Relaxed structures: In0.125Al0.375Ga0.5As/In0.875Al0.125As0.8125P0.1875 on InP(001)

Each layer is strained to the substrate's lattice, and an alloy is one quasirandom cell.

A superlattice of the two layers (Al12As43Ga12In24P5), relaxed in r2SCAN:
96
Lattice="8.3226 0 0 0 8.3226 0 0 0 34.9538" pbc="T T T"
Al 4.198 4.228 0.685
Ga 8.291 4.189 0.72
In 4.186 8.254 0.686
In 8.306 8.294 0.674
As 2.09 4.202 2.059
As 6.235 4.186 2.126
As 2.081 8.303 2.219
As 6.248 8.318 2.27
Ga 2.088 2.122 3.479
Ga 6.237 2.12 3.526
Ga 2.078 6.216 3.533
Al 6.245 6.222 3.552
As 0.011 2.098 4.866
As 4.151 2.095 4.883
As 0.005 6.234 4.895
As 4.157 6.237 4.899
Ga 0.007 0.009 6.248
Ga 0.005 4.159 6.242
Ga 4.157 4.161 6.247
Al 4.156 0.007 6.257
As 2.079 0.005 7.637
As 6.244 0.004 7.634
As 2.077 4.166 7.597
As 6.246 4.16 7.596
Ga 2.075 2.113 8.97
Al 6.246 2.108 8.97
Al 2.075 6.221 8.979
Al 6.247 6.217 8.974
As 0 2.162 10.33
As 4.161 2.173 10.31
As 4.159 6.149 10.314
As 0.001 6.161 10.333
In 0.002 0.005 11.835
In 4.158 0.007 11.787
Ga 0.005 4.156 11.781
Al 4.155 4.155 11.769
As 6.235 4.158 13.144
As 2.084 4.149 13.175
As 2.103 0.011 13.384
As 6.218 0.005 13.373
Ga 6.229 2.144 14.616
Ga 2.097 6.19 14.618
Al 6.222 6.184 14.591
Ga 2.094 2.131 14.668
As 8.307 6.212 15.898
As 8.294 2.098 15.975
As 4.19 2.194 16.042
As 4.175 6.115 15.988
Al 4.181 4.181 17.507
In 8.296 4.191 17.532
In 4.222 8.293 17.476
In 8.246 8.279 17.497
As 2.186 4.178 18.932
As 6.127 4.277 19.02
As 2.08 8.31 18.959
P 6.224 8.204 19.066
In 6.223 2.048 20.436
In 2.095 2.083 20.487
In 2.138 6.246 20.538
Al 6.177 6.281 20.49
P 4.28 6.266 21.946
As 8.208 6.252 21.916
As 4.176 2.065 22.037
As 8.306 2.071 22.009
In 4.192 4.227 23.488
In 8.304 4.187 23.523
In 4.22 8.264 23.541
In 8.269 8.297 23.574
As 2.096 4.176 25.065
As 6.236 4.164 25.096
As 2.102 8.308 25.078
P 6.224 8.313 25.1
In 6.218 2.039 26.612
In 6.221 6.277 26.615
In 2.111 2.08 26.661
In 2.105 6.241 26.662
As 8.298 2.033 28.191
As 4.182 6.17 28.249
As 8.306 6.275 28.161
As 4.195 2.142 28.276
Al 4.195 4.172 29.669
In 8.284 4.175 29.681
In 4.215 8.3 29.786
In 8.254 8.289 29.81
As 2.186 4.172 31.067
As 6.129 4.266 31.187
As 2.083 8.313 31.29
P 6.224 8.208 31.378
In 6.218 2.097 32.684
In 2.103 2.158 32.721
Al 6.176 6.218 32.721
In 2.143 6.165 32.761
As 8.215 6.119 34.141
As 8.312 2.199 34.244
P 4.278 6.132 34.189
As 4.173 2.182 34.295
